Relaxed structures from a DFT study of antisite disorder in CuAl2 (I4/mcm); long-range order parameter 0.74, where 1 is ordered and 0 random

They can include metastable forms, forms that only their symmetry keeps from distorting, and reference structures, such as a clean host or a free molecule. Many lattices were held, and may come from another functional. Learned potentials proposed many of the starting structures, and made any amorphous part.

A periodic cell (140 Al and 70 Cu atoms), relaxed in PBEsol with the lattice free:
210
Lattice="-12.0429 -6.0741 4.7915 -6.0533 12.1585 -4.8571 -3.0419 -9.073 -12.0089" pbc="T T T"
Cu -9.028 3.118 -15.771
Al -9.951 1.095 -14.644
Al -8.149 -0.936 -14.446
Cu -9.065 -3.055 -13.297
Al -12.023 0.051 -13.297
Cu -9.046 3.152 -13.326
Al -8.358 1.035 -12.329
Al -11.145 -3.984 -12.077
Al -13.074 -2.142 -12.103
Al -14.218 1.115 -12.094
Al -11.108 2.342 -12.127
Al -10.057 5.113 -12.067
Al -3.854 -6.928 -11.955
Al -8.176 -5.089 -12.043
Cu -17.093 -4.041 -12.026
Al -5.082 -3.86 -12.017
Al -18.839 -2.076 -12.048
Al -7.066 -2.093 -12.035
Al -9.905 -1.114 -12.025
Al -16.019 -0.895 -12.046
Al -7.021 3.996 -11.965
Cu -9.107 -9.044 -10.872
Cu -12.177 -6.008 -10.859
Cu -6.042 -6.023 -10.862
Cu -15.082 -2.991 -10.881
Cu -9.048 3.01 -10.851
Cu -18.127 -6.011 -10.776
Cu -9.058 -3.115 -10.843
Al -11.928 0.127 -10.799
Al -6.403 0.216 -10.72
Al -15.885 1.021 -9.769
Al -11.155 -8.08 -9.658
Al -5.067 -8.097 -9.66
Al -17.086 -8.008 -9.696
Al -14.216 -6.959 -9.689
Al -10.058 -5.137 -9.659
Al -16.11 -5.032 -9.734
Al -13.065 -3.972 -9.692
Al -18.997 -3.902 -9.693
Al -17.08 -2.066 -9.698
Al -9.285 0.714 -9.701
Al -11.138 3.999 -9.688
Al -10.013 -11.098 -9.619
Al -13.035 -10.008 -9.622
Al -7.044 -9.937 -9.646
Al -8.117 -7 -9.638
Al -4.015 -5.069 -9.624
Al -7.027 -4.014 -9.622
Al -11.03 -2.195 -9.622
Al -5.135 -2.05 -9.564
Al -14.142 -1.014 -9.629
Al -13.136 2.233 -9.564
Al -8.106 5.065 -9.649
Cu -7.718 -1.445 -9.487
Cu -6.926 2.316 -9.421
Cu -15.08 -9.032 -8.452
Cu -12.125 -6.038 -8.464
Cu -15.085 -3.039 -8.47
Cu -12.05 -12.075 -8.378
Cu -9.11 -9.032 -8.447
Cu -6.05 -6.045 -8.433
Cu -9.066 -3.192 -8.417
Cu -3.136 -3.067 -8.41
Cu -5.921 0.022 -8.407
Al -18.022 0.165 -8.417
Cu -9.159 3.005 -8.424
Cu -15.24 3.067 -8.428
Cu -6.086 6.169 -8.435
Cu -18.158 -6 -8.342
Al -11.926 0.023 -8.322
Al -6.909 3.994 -7.416
Al -14.17 -5.109 -7.275
Al -9.642 -1.037 -7.301
Al -7.913 0.993 -7.292
Al -5.047 2.096 -7.291
Al -10.135 5.155 -7.321
Al -8.214 7.021 -7.279
Al -14.072 -11.068 -7.207
Al -11.127 -10.001 -7.204
Al -13.053 -8.092 -7.246
Al -7.074 -8.072 -7.238
Al -16.101 -7.006 -7.226
Al -10.058 -7.002 -7.25
Al -8.094 -5.138 -7.213
Al -2.186 -5.082 -7.171
Al -11.123 -4.011 -7.238
Al -5.189 -3.961 -7.183
Al -17.124 -3.889 -7.241
Al -13.057 -2.141 -7.187
Al -14.319 1.01 -7.171
Al -13.194 4.113 -7.244
Cu -6.91 -2.058 -7.08
Al -16.072 -1.07 -7.115
Al -4.107 -1.127 -7.087
Al -11.31 2.254 -7.1
Cu -12.098 -6.046 -6.057
Cu -15.081 -3.095 -6.052
Cu -18.166 0.116 -6.063
Cu -12.126 6.104 -6.057
Al -5.957 6.147 -6.076
Cu -9.104 9.052 -6.074
Cu -15.124 -9.036 -6.028
Cu -9.085 -9.022 -6.01
Cu -6.056 -6.079 -6.023
Cu -9.021 -3.105 -6.042
Cu -3.105 -3.135 -5.99
Cu -12.15 0.033 -5.967
Cu -5.995 0.077 -6.001
Cu -15.2 3.123 -6.016
Al -9.053 3.068 -6.04
Cu -12.026 -12.072 -5.947
Al -14.126 -13.064 -4.855
Al -16.003 -5.094 -4.877
Al -12.998 -4.014 -4.873
Al -6.935 -3.94 -4.87
Al -11.038 -2.134 -4.923
Al -7.981 -1.051 -4.917
Al -14.317 -1.005 -4.912
Al -5.016 3.948 -4.865
Al -13.093 -9.908 -4.814
Al -11.15 -8.08 -4.843
Al -14.132 -7.052 -4.792
Al -8.149 -7 -4.833
Al -4.008 -5.186 -4.832
Al -10.048 -5.075 -4.805
Cu -5.169 -2.073 -4.836
Cu -17.042 -1.926 -4.824
Al -2.184 -1.112 -4.77
Al -9.963 0.843 -4.833
Al -3.96 0.933 -4.837
Al -16.127 1.033 -4.835
Al -6.926 2.063 -4.78
Al -19.099 2.155 -4.811
Al -13.107 2.203 -4.799
Al -8.174 5.193 -4.757
Al -10.073 7.044 -4.823
Al -7.045 8.249 -4.833
Al -17.15 4.042 -4.679
Al -11.203 4.108 -4.673
Al -14.116 5.087 -4.743
Cu -15.001 -3.084 -3.66
Cu -9.093 3.028 -3.667
Cu -6.028 6.093 -3.707
Cu -12.091 -6.057 -3.637
Cu -6.104 -6.08 -3.633
Cu -3.104 -3.174 -3.63
Cu -9.022 -3.02 -3.648
Al -12.182 -0.079 -3.59
Cu -6.072 0.012 -3.596
Cu -15.125 3.018 -3.593
Cu -3.009 3.046 -3.625
Cu -12.116 6.151 -3.642
Cu -9.067 9.109 -3.638
Al -4.025 -1.169 -2.563
Al -15.934 -1.038 -2.578
Al -2.181 0.787 -2.58
Al -9.93 -6.968 -2.477
Al -14.278 -5.188 -2.52
Al -6.978 -2.14 -2.519
Cu -1.201 -1.907 -2.518
Al -8.225 1.019 -2.459
Al -5.134 2.164 -2.524
Al -7.058 4.021 -2.475
Cu -10.112 5.085 -2.465
Al -3.949 5.213 -2.521
Al -8.179 6.845 -2.486
Al -11.19 8.148 -2.47
Cu -13.487 -7.781 -2.397
Al -8.073 -5.019 -2.431
Cu -10.729 -4.327 -2.393
Al -5.099 -4.051 -2.438
Al -12.753 -2.499 -2.415
Al -9.943 -1.023 -2.414
Al -11.224 2.243 -2.381
Al -17.299 2.407 -2.411
Cu -13.04 4.044 -2.42
Al -15.759 5.113 -2.378
Al -14.081 7.144 -2.425
Al -11.434 -9.587 -2.282
Al -14.183 1.077 -2.262
Al -12.097 -6.065 -1.252
Cu -15.012 -3.072 -1.267
Cu -12.052 -0.011 -1.257
Cu -9.091 3.081 -1.252
Cu -12.109 6.139 -1.261
Cu -8.992 -2.992 -1.206
Al -6.038 0.021 -1.233
Al -2.954 3.017 -1.248
Cu -15.081 3.061 -1.181
Al -11.241 4.044 -0.179
Al -2.127 -1.051 -0.09
Al -14.06 -0.998 -0.102
Al -10.072 1.044 -0.084
Al -9.871 -5.07 0.032
Al -6.97 -3.966 -0.017
Al -11.055 -2.052 -0.037
Al -5.035 -2.125 0.036
Al -8.206 -0.929 0.034
Cu -12.998 2.167 -0.024
Al -7.088 2.158 0.002
Al -17.035 3.964 0.02
Al -12.997 -3.904 0.054
Al -3.895 0.905 0.079
Al -15.851 1.018 0.054
Cu -11.999 -5.981 1.136
Cu -12.03 0.04 1.134
Cu -9.001 -2.994 1.209
Al -12.913 -1.971 2.301
Al -11.033 -3.895 2.369
Al -12.002 -6.144 3.5

A periodic cell (140 Al and 70 Cu atoms), relaxed in PBEsol with the lattice free:
210
Lattice="-2.9247 -3.1359 -12.1184 -3.0309 -15.0897 2.304 -15.0599 3.0395 2.5564" pbc="T T T"
Cu -6.148 -6.348 -10.888
Cu -2.981 -3.17 -10.912
Cu -8.952 -3.166 -10.833
Al -5.033 -14.079 -9.897
Al -6.863 -16.098 -9.78
Al -8.049 -12.944 -9.804
Cu -4.29 -7.54 -9.774
Al -10.941 -8.397 -9.68
Al -12.881 -4.074 -9.683
Al -8.454 -6.803 -9.589
Al -4.025 -5.105 -9.619
Cu -10.268 -4.859 -9.571
Al -6.967 -4.153 -9.644
Al -5.012 -2.26 -9.639
Al -10.991 -2.164 -9.609
Al -14.055 -1.013 -9.645
Al -10.11 -11.203 -9.5
Al -6.355 -8.843 -9.522
Al -15.451 -5.33 -9.141
Cu -5.937 -12.062 -8.626
Al -9.028 -15.161 -8.546
Cu -8.862 -9.086 -8.546
Cu -6.084 -6.21 -8.489
Cu -2.948 -3.107 -8.453
Cu -12.075 -12.223 -8.447
Cu -14.966 -9.232 -8.422
Al -11.975 -6.229 -8.432
Cu -17.761 -5.998 -8.382
Cu -8.962 -3.131 -8.381
Cu -15.069 -2.98 -8.422
Al -6.856 -14.216 -7.361
Al -8.082 -11.142 -7.417
Al -4.915 -9.93 -7.39
Al -11.153 -16.202 -7.28
Al -13 -14.254 -7.287
Al -16.008 -13.147 -7.284
Cu -10.949 -10.161 -7.266
Al -18.856 -8.004 -7.25
Cu -9.929 -7.194 -7.298
Al -3.92 -7.037 -7.308
Cu -13.71 -4.768 -7.273
Al -5.039 -4.082 -7.25
Al -18.891 -14.13 -7.169
Al -10.016 -13.024 -7.225
Al -14.086 -11.254 -7.219
Al -17.066 -10.053 -7.243
Al -12.856 -8.425 -7.185
Al -8.161 -5.269 -7.215
Al -11.045 -4.022 -7.175
Al -6.934 -2.162 -7.216
Al -13.001 -2.129 -7.205
Al -9.964 -1.076 -7.177
Al -15.983 -0.999 -7.153
Al -6.992 -8.165 -7.061
Al -15.846 -7.119 -7.13
Al -16.943 -3.998 -7.069
Cu -9.037 -15.196 -6.166
Cu -15.04 -15.212 -6.106
Cu -12.056 -12.2 -6.055
Al -5.905 -12.052 -6.133
Cu -8.949 -9.184 -6.062
Cu -11.979 -6.17 -6.079
Cu -5.988 -6.14 -6.084
Cu -18.045 -12.128 -6.045
Cu -15.013 -9.184 -5.984
Cu -17.897 -6.048 -5.962
Cu -8.983 -3.141 -5.963
Cu -2.985 -3.068 -6.027
Cu -15.008 -3.018 -5.951
Cu -12.03 -0.079 -5.994
Al -6.997 -16.149 -4.963
Al -10.984 -8.184 -4.986
Al -5.092 -14.274 -4.893
Al -11.089 -14.227 -4.891
Al -14.068 -13.173 -4.884
Al -8.134 -13.11 -4.941
Al -16.005 -11.328 -4.852
Al -10.029 -11.157 -4.911
Al -18.95 -10.124 -4.942
Al -12.879 -10.136 -4.871
Al -4.972 -8.144 -4.862
Al -13.994 -7.037 -4.921
Al -9.963 -5.32 -4.895
Al -3.948 -5.259 -4.903
Al -12.98 -4.128 -4.859
Al -6.849 -4.146 -4.891
Al -5.134 -2.067 -4.884
Al -8.029 -0.963 -4.857
Al -17.084 -14.171 -4.837
Al -20.088 -13.138 -4.826
Cu -4.239 -10.76 -4.846
Al -17.231 -8.093 -4.78
Al -11.154 -2.148 -4.814
Al -14.063 -1.001 -4.759
Al -6.979 -9.963 -4.726
Al -8.002 -7.141 -4.722
Al -15.872 -5.129 -4.734
Al -17.053 -2.098 -4.708
Al -15.959 0.95 -4.656
Cu -9.021 -15.132 -3.733
Cu -6.08 -12.12 -3.723
Cu -2.932 -9.015 -3.66
Al -3.036 -3.096 -3.655
Cu -12.063 -12.175 -3.639
Cu -18.072 -12.091 -3.597
Cu -9.071 -9.162 -3.63
Al -15.119 -9.145 -3.607
Cu -11.997 -6.161 -3.65
Cu -5.951 -6.141 -3.634
Al -8.97 -3.154 -3.584
Cu -12.017 -0.114 -3.58
Cu -17.983 -5.993 -3.546
Cu -14.97 -3.067 -3.543
Al -5.026 -16.02 -2.557
Al -13.015 -14.22 -2.457
Al -6.981 -14.158 -2.5
Al -9.996 -13.099 -2.483
Al -4.025 -13.012 -2.498
Al -5.072 -9.978 -2.506
Al -1.952 -5.229 -2.464
Al -15.884 -0.962 -2.467
Al -16.093 -13.147 -2.378
Al -14.116 -11.286 -2.388
Al -8.102 -11.176 -2.444
Al -11.113 -10.129 -2.45
Al -17.503 -9.807 -2.355
Al -12.945 -8.154 -2.401
Cu -6.983 -8.157 -2.423
Al -9.966 -7.126 -2.449
Al -3.946 -7.084 -2.432
Al -7.954 -5.33 -2.353
Al -14.01 -5.125 -2.395
Al -11.116 -4.13 -2.375
Al -5.15 -4.097 -2.384
Al -12.911 -2.146 -2.386
Al -1.056 -2.026 -2.363
Al -3.96 -0.9 -2.354
Cu -14.085 0.966 -2.397
Al -16.025 -6.935 -2.319
Al -16.992 -3.985 -2.334
Al -6.886 -2.061 -2.31
Al -9.982 -0.993 -2.323
Cu -9.027 -15.142 -1.291
Cu -6.036 -12.07 -1.287
Cu -12.054 -12.155 -1.206
Cu -18.073 -12.024 -1.179
Cu -15.138 -9.07 -1.24
Cu -9.089 -9.15 -1.237
Cu -2.899 -9.052 -1.215
Cu -11.971 -6.167 -1.217
Cu -8.974 -3.137 -1.202
Cu -3.115 -3.056 -1.241
Cu -5.886 -6.086 -1.147
Cu -14.939 -3.038 -1.096
Cu -11.996 -0.084 -1.133
Cu -6.02 -0.021 -1.148
Cu -5.234 -8.391 -0.484
Al -14.249 -0.712 -0.371
Al -3.507 -5.401 -0.205
Cu -1.247 -4.238 -0.156
Al -11.059 -14.255 -0.09
Al -5.111 -14.055 -0.074
Al -14.241 -13.143 -0.149
Al -8.061 -13.077 -0.075
Al -13.104 -9.97 -0.068
Al -7.036 -10.038 -0.084
Al -7.922 -7.201 -0.106
Al -9.941 -11.151 -0.04
Al -16.053 -11.076 -0.019
Al -4.052 -10.953 -0.046
Al -11.099 -8.198 0.005
Al -14.078 -7.009 -0.039
Al -9.871 -5.246 -0.026
Al -12.862 -4.151 -0.017
Al -6.946 -4.119 0.023
Al -11.009 -2.204 0.027
Al -5.121 -2.097 0.049
Al -17.167 -8.051 0.051
Al -15.926 -5.055 0.073
Al -8.032 -1.098 0.093
Al -2.168 -1.103 0.072
Al -9.966 0.794 0.134
Al -3.286 -8.201 1.088
Al -12.127 -12.113 1.175
Cu -6.059 -12.013 1.181
Cu -9.06 -9.054 1.196
Cu -15.093 -8.967 1.2
Al -5.583 -6.468 1.222
Cu -12.015 -6.182 1.209
Cu -18.104 -12.011 1.261
Cu -8.985 -3.18 1.263
Al -14.663 -2.706 1.345
Al -12.283 -0.098 1.295
Al -15.945 -13.007 2.084
Al -7.017 -14.22 2.348
Al -8.22 -11.062 2.348
Al -11.019 -4.268 2.334
Al -9.956 -13.102 2.409
Al -14.212 -10.974 2.449
Al -11.126 -9.965 2.433
Al -17.161 -9.833 2.382
Al -15.815 -6.746 2.439
Cu -16.447 -4.193 2.396
Al -13.045 -8.083 2.468
Al -10.021 -7.072 2.482
Cu -13.748 -4.749 2.46
Al -14.525 0.599 2.713
Cu -12.107 -12.09 3.569
Cu -15.132 -8.926 3.638
Al -17.966 -12.098 3.681

A periodic cell (140 Al and 70 Cu atoms), relaxed in PBEsol with the lattice free:
210
Lattice="-2.9211 -3.1433 -12.106 -3.0344 -15.0955 2.2957 -15.0574 3.0387 2.5598" pbc="T T T"
Cu -6.138 -6.35 -10.873
Cu -2.971 -3.172 -10.898
Cu -8.943 -3.171 -10.813
Al -5.027 -14.083 -9.895
Al -6.854 -16.104 -9.779
Al -8.046 -12.949 -9.806
Cu -4.284 -7.55 -9.773
Al -10.941 -8.408 -9.66
Al -8.442 -6.814 -9.58
Al -4.023 -5.112 -9.607
Al -6.956 -4.156 -9.629
Al -12.881 -4.079 -9.65
Al -5.003 -2.264 -9.626
Al -10.985 -2.175 -9.591
Al -14.04 -1.012 -9.625
Al -10.11 -11.218 -9.496
Al -6.353 -8.848 -9.514
Cu -10.241 -4.877 -9.543
Al -15.466 -5.319 -9.152
Cu -5.935 -12.066 -8.625
Al -9.016 -15.168 -8.544
Cu -8.861 -9.098 -8.535
Cu -6.077 -6.221 -8.478
Cu -12.077 -12.236 -8.447
Cu -14.974 -9.226 -8.425
Al -11.966 -6.235 -8.415
Cu -17.753 -6.016 -8.38
Cu -8.95 -3.127 -8.366
Cu -2.942 -3.114 -8.438
Cu -15.055 -2.984 -8.403
Al -6.849 -14.221 -7.358
Al -8.081 -11.155 -7.411
Al -4.91 -9.935 -7.388
Al -11.144 -16.207 -7.279
Al -12.998 -14.267 -7.284
Al -16.004 -13.154 -7.282
Cu -10.962 -10.167 -7.272
Al -18.858 -8.009 -7.255
Cu -9.913 -7.187 -7.29
Al -3.919 -7.046 -7.302
Al -18.885 -14.142 -7.163
Al -10.019 -13.035 -7.225
Al -14.088 -11.259 -7.218
Al -17.067 -10.055 -7.248
Al -12.861 -8.43 -7.183
Al -8.152 -5.267 -7.206
Cu -13.749 -4.822 -7.249
Al -5.037 -4.086 -7.238
Al -11.036 -4.024 -7.161
Al -6.926 -2.162 -7.206
Al -12.991 -2.14 -7.192
Al -9.955 -1.074 -7.166
Al -6.992 -8.178 -7.05
Al -15.825 -7.111 -7.145
Al -16.937 -4.01 -7.058
Al -15.974 -1 -7.136
Cu -9.028 -15.204 -6.166
Cu -15.033 -15.219 -6.102
Cu -12.058 -12.209 -6.053
Al -5.893 -12.051 -6.129
Cu -8.96 -9.194 -6.062
Cu -11.967 -6.172 -6.071
Cu -5.988 -6.149 -6.073
Cu -18.04 -12.135 -6.047
Cu -15.014 -9.183 -5.989
Cu -17.889 -6.058 -5.958
Cu -2.982 -3.08 -6.015
Cu -12.024 -0.082 -5.983
Cu -8.976 -3.137 -5.947
Cu -15.001 -3.025 -5.939
Al -6.994 -16.161 -4.957
Al -10.984 -8.19 -4.981
Al -5.09 -14.285 -4.9
Al -11.083 -14.235 -4.892
Al -14.072 -13.175 -4.882
Al -8.13 -13.117 -4.943
Al -16.008 -11.325 -4.85
Al -10.031 -11.168 -4.911
Al -18.944 -10.129 -4.938
Al -12.878 -10.142 -4.874
Al -4.979 -8.166 -4.861
Al -13.986 -7.035 -4.925
Al -9.958 -5.317 -4.882
Al -3.953 -5.267 -4.892
Al -6.85 -4.151 -4.878
Al -12.975 -4.129 -4.854
Al -5.131 -2.075 -4.874
Al -17.079 -14.181 -4.836
Al -20.083 -13.148 -4.819
Cu -4.162 -10.837 -4.819
Al -17.219 -8.105 -4.785
Al -11.147 -2.152 -4.805
Al -8.021 -0.962 -4.847
Al -6.985 -9.974 -4.725
Al -8.007 -7.146 -4.717
Al -15.871 -5.137 -4.725
Al -17.049 -2.11 -4.695
Al -14.057 -1.005 -4.745
Al -15.956 0.941 -4.644
Cu -9.017 -15.142 -3.733
Cu -6.08 -12.128 -3.727
Cu -2.935 -9.015 -3.66
Cu -12.063 -12.183 -3.643
Cu -18.069 -12.106 -3.599
Cu -9.075 -9.171 -3.63
Al -15.103 -9.143 -3.611
Cu -11.993 -6.162 -3.64
Cu -5.957 -6.153 -3.626
Al -8.965 -3.15 -3.571
Al -3.033 -3.103 -3.646
Cu -12.01 -0.119 -3.568
Cu -17.985 -6.007 -3.542
Cu -14.964 -3.076 -3.535
Al -5.028 -16.031 -2.556
Al -13.014 -14.232 -2.46
Al -6.98 -14.17 -2.504
Al -9.999 -13.11 -2.486
Al -4.024 -13.017 -2.511
Al -11.113 -10.136 -2.451
Al -5.072 -9.989 -2.514
Al -1.948 -5.241 -2.458
Al -15.881 -0.973 -2.451
Al -16.092 -13.157 -2.377
Al -14.117 -11.296 -2.396
Al -8.106 -11.19 -2.449
Al -17.468 -9.843 -2.365
Al -12.939 -8.157 -2.398
Cu -6.987 -8.172 -2.419
Al -9.963 -7.131 -2.444
Al -3.95 -7.088 -2.428
Al -14.009 -5.136 -2.391
Al -11.107 -4.136 -2.364
Al -5.149 -4.103 -2.379
Al -12.905 -2.153 -2.378
Cu -14.088 0.949 -2.397
Al -16.029 -6.944 -2.315
Al -7.955 -5.331 -2.343
Al -16.992 -3.991 -2.33
Al -6.884 -2.064 -2.295
Al -1.05 -2.039 -2.347
Al -9.978 -0.991 -2.307
Al -3.958 -0.9 -2.349
Cu -9.024 -15.152 -1.291
Cu -6.037 -12.082 -1.293
Cu -12.056 -12.163 -1.211
Cu -18.075 -12.039 -1.179
Cu -9.093 -9.16 -1.24
Cu -15.131 -9.075 -1.246
Cu -2.912 -9.06 -1.22
Cu -11.968 -6.172 -1.212
Cu -8.977 -3.137 -1.184
Cu -3.117 -3.054 -1.233
Cu -5.889 -6.093 -1.143
Cu -14.934 -3.049 -1.09
Cu -11.993 -0.087 -1.127
Cu -6.018 -0.022 -1.139
Cu -5.245 -8.406 -0.48
Al -14.24 -0.725 -0.354
Al -14.243 -13.148 -0.154
Al -3.511 -5.389 -0.202
Cu -1.233 -4.227 -0.17
Al -11.058 -14.263 -0.094
Al -5.11 -14.064 -0.08
Al -8.06 -13.084 -0.079
Al -4.054 -10.964 -0.052
Al -7.044 -10.053 -0.091
Al -13.104 -9.978 -0.074
Al -7.925 -7.209 -0.105
Al -9.944 -11.162 -0.044
Al -16.058 -11.081 -0.03
Al -11.1 -8.206 0.005
Al -17.164 -8.056 0.047
Al -14.076 -7.012 -0.032
Al -9.871 -5.25 -0.01
Al -12.859 -4.156 -0.01
Al -6.946 -4.118 0.029
Al -15.927 -5.065 0.08
Al -11.011 -2.203 0.05
Al -5.12 -2.097 0.057
Al -8.026 -1.099 0.111
Al -2.165 -1.093 0.074
Al -9.958 0.793 0.142
Al -3.296 -8.195 1.084
Al -12.128 -12.122 1.171
Cu -6.058 -12.021 1.172
Cu -9.066 -9.063 1.192
Cu -15.092 -8.978 1.192
Al -5.587 -6.469 1.22
Cu -12.014 -6.178 1.212
Cu -18.107 -12.024 1.258
Cu -8.982 -3.18 1.273
Al -14.662 -2.737 1.348
Al -12.274 -0.072 1.3
Al -15.948 -13.007 2.067
Al -7.022 -14.22 2.343
Al -8.219 -11.072 2.342
Al -11.042 -4.247 2.339
Al -9.959 -13.107 2.404
Al -14.212 -10.983 2.443
Al -11.132 -9.966 2.426
Al -17.159 -9.843 2.372
Al -15.841 -6.766 2.434
Cu -13.904 -4.9 2.444
Cu -16.49 -4.16 2.381
Al -13.053 -8.08 2.462
Al -10.025 -7.072 2.478
Al -14.514 0.608 2.728
Cu -12.105 -12.094 3.563
Cu -15.133 -8.936 3.629
Al -17.961 -12.107 3.675

A periodic cell (140 Al and 70 Cu atoms), relaxed in PBEsol with the lattice free:
210
Lattice="12.0936 -6.0278 -0.0039 -3.0206 -9.0285 12.1125 -3.0103 -9.0236 -12.1063" pbc="T T T"
Cu -2.905 -9.114 -10.937
Al 7.12 -14.334 -9.749
Al 3.928 -13.032 -9.658
Al 2.115 -11.031 -9.7
Al -0.902 -10.031 -9.673
Cu 2.982 -15.064 -8.458
Cu 0.129 -12.057 -8.515
Cu -2.952 -9.126 -8.504
Al 6.206 -12.094 -8.414
Cu 2.979 -8.951 -8.439
Cu -2.003 -11.236 -7.425
Al 0.863 -10.002 -7.355
Al 3.99 -11.109 -7.255
Al -0.993 -8.134 -7.269
Al 7.046 -16.039 -7.222
Al 5.063 -14.206 -7.189
Al -0.918 -13.863 -7.158
Al 8.238 -13.27 -7.2
Al 2.088 -13.001 -7.248
Al 7.012 -9.837 -7.16
Cu -2.979 -9.233 -6.067
Al 2.926 -8.933 -6.059
Cu 6.031 -18.074 -6.011
Cu 3.006 -15.046 -6.033
Cu 6.163 -12.084 -6.031
Cu 0.077 -11.96 -6.031
Al -0.42 -5.773 -6.027
Al 8.661 -11.319 -5.284
Al 7.098 -20.102 -4.894
Al -0.924 -15.977 -4.851
Al 7.108 -14.252 -4.866
Al -0.958 -10.008 -4.857
Al 5.095 -9.92 -4.873
Al 8.105 -17.191 -4.833
Al 2.09 -17.091 -4.805
Al 5.055 -16.012 -4.818
Al 0.973 -14.059 -4.837
Al -2.017 -12.958 -4.84
Al 4.056 -13.012 -4.833
Al 2.09 -11.156 -4.792
Al 7.035 -8.057 -4.808
Al 0.813 -7.924 -4.762
Cu -1.819 -7.378 -4.8
Al 4.004 -6.85 -4.776
Al -0.961 -3.662 -4.517
Al 6.443 -11.875 -3.692
Cu 2.958 -8.982 -3.683
Cu 6.027 -18.036 -3.623
Cu -2.968 -14.986 -3.649
Cu 3.02 -15.033 -3.628
Cu 0.013 -12.019 -3.613
Cu -3.003 -9.189 -3.616
Cu 8.97 -9.153 -3.615
Cu -0.082 -5.892 -3.556
Al 9.282 -11.723 -2.736
Cu 11.124 -7.938 -2.599
Al 1.002 -3.685 -2.55
Al 5.211 -20.089 -2.468
Al 3.922 -11.011 -2.453
Cu 2.017 -19.048 -2.386
Al 3.883 -17.172 -2.423
Al -1.995 -17.011 -2.408
Al 7.032 -16.081 -2.433
Al -5.001 -15.982 -2.431
Al 0.98 -15.982 -2.411
Al -0.948 -14.058 -2.41
Al 5.03 -14.124 -2.418
Cu 7.57 -13.633 -2.397
Al -3.978 -12.986 -2.422
Al 2.051 -12.971 -2.406
Al 0.958 -9.993 -2.374
Al -0.998 -8.078 -2.414
Al 5.026 -8.08 -2.446
Al 8.172 -7.095 -2.353
Al 1.942 -6.939 -2.404
Al 3.987 -5.077 -2.436
Al -1.988 -11.109 -2.331
Al 7.125 -9.708 -2.136
Al 3.05 -21.099 -1.286
Cu 9.593 -9.446 -1.26
Cu 2.992 -8.962 -1.26
Cu 0.002 -17.978 -1.19
Cu 6.049 -18.033 -1.229
Cu -3.009 -15.002 -1.208
Cu 3.022 -15.025 -1.214
Cu 0.019 -12.048 -1.194
Al 6.174 -11.965 -1.194
Cu -3.012 -9.164 -1.204
Cu 6.074 -6.077 -1.202
Al -0.602 -5.358 -1.216
Cu 3.102 -2.986 -1.242
Al 10.259 -7.234 -0.171
Al 2.064 -4.984 -0.167
Al 5.278 -22.171 -0.091
Cu 1.97 -10.96 -0.064
Al 0.889 -8.289 -0.055
Al 4.031 -7.02 -0.076
Al 6.988 -20.084 0.004
Al 0.93 -19.979 0.004
Al -2 -18.991 0.005
Al 4.037 -18.892 -0.034
Al 8.108 -17.162 -0.002
Al -3.904 -17.096 -0.033
Al 2.044 -17.074 -0.021
Al -0.986 -15.964 0.022
Al 5.036 -15.985 -0.024
Al 0.966 -14.091 -0.017
Al -2.027 -12.99 0
Al 3.768 -12.89 -0.003
Cu 4.596 -10.409 -0.019
Al -2.082 -7.286 -0.006
Al 8.193 -5.383 0.006
Al 5.167 -3.955 -0.021
Al 1.008 -2.133 -0.044
Al 7.047 -14.214 0.06
Cu -0.972 -10.044 0.086
Al 8.447 -11.125 0.159
Al 6.739 -8.27 0.17
Cu -0.802 -3.753 0.698
Al 3.141 -21.126 1.206
Cu -0.005 -17.977 1.239
Cu 6.056 -17.999 1.188
Cu 8.993 -15.175 1.229
Cu -3.062 -15.019 1.22
Cu 2.994 -15.025 1.211
Cu 0.029 -12.123 1.187
Cu 2.999 -9.014 1.192
Cu 8.975 -8.943 1.207
Cu 6.041 -6.026 1.214
Cu 3.095 -2.995 1.168
Al 6.061 -11.934 1.286
Al -0.062 -6.068 1.292
Cu 2.274 -6.735 1.626
Al -3.978 -12.897 2.346
Al 0.976 -10.063 2.269
Al -1.037 -8.333 2.318
Al -2.104 -17.048 2.44
Al 4.003 -16.993 2.414
Al -5.147 -16.027 2.35
Al 0.934 -15.94 2.44
Al 6.972 -15.929 2.436
Al -1.019 -14.075 2.426
Al 2.069 -12.972 2.414
Al -1.98 -11.097 2.365
Al 3.986 -5.065 2.4
Cu 4.559 -19.508 2.459
Al 1.999 -18.89 2.472
Al 5.009 -14.084 2.458
Al 8.255 -13.038 2.452
Al 3.845 -10.935 2.495
Al 11.111 -8.094 2.512
Al 4.923 -8.019 2.454
Al 8.056 -6.963 2.474
Al 1.072 -3.912 2.505
Al 9.949 -10.949 2.564
Al 7.011 -9.806 2.592
Cu 6.04 -17.883 3.604
Cu 0.055 -12.056 3.602
Cu 6.033 -11.952 3.642
Cu 2.772 -8.776 3.632
Cu -3.172 -14.977 3.665
Cu 2.997 -14.987 3.65
Cu -3.024 -9.063 3.669
Cu 9.05 -8.969 3.708
Al 0.932 -6.86 3.678
Al 6.604 -20.099 4.319
Al -1.836 -6.884 4.636
Al -0.87 -10.033 4.727
Al 8.112 -17.206 4.809
Al 2.084 -17.003 4.835
Al -1.111 -15.848 4.814
Al 0.95 -14.091 4.846
Al 6.914 -14.028 4.78
Al -1.966 -12.921 4.797
Al 2.037 -10.943 4.812
Al 5.057 -15.956 4.881
Al 3.957 -12.914 4.856
Al 8.143 -11.105 4.899
Al 5.046 -9.946 4.864
Al 6.987 -8.056 4.907
Al 3.915 -6.896 4.897
Al -0.914 -3.904 4.894
Cu 0.85 -8.447 5.489
Cu 0.072 -6 5.945
Cu 6.096 -18.039 6.046
Al 9.095 -14.988 6.011
Cu 0.076 -12.044 6.041
Cu 3.024 -14.998 6.079
Cu 6.039 -12.023 6.067
Cu 3.128 -9.016 6.088
Al 6.984 -16.071 7.349
Al -0.994 -14.053 7.274
Al 5.111 -14.114 7.265
Al 2.135 -12.952 7.267
Al 8.113 -12.887 7.298
Al -1.902 -11.055 7.253
Al 6.983 -9.994 7.311
Al -0.795 -8 7.304
Al 4.065 -11.014 7.372
Al 1.089 -10.029 7.353
Cu -2.874 -8.962 8.383
Cu 3.052 -15.074 8.498
Cu 6.083 -12.101 8.483
Cu 0.108 -12.025 8.459
Cu 3.056 -8.971 8.512
Al 7.145 -14.292 9.602
Al 3.918 -13.051 9.635
Al 2.165 -11.032 9.724
Al -0.851 -9.952 9.655
Cu -2.876 -9.092 10.836
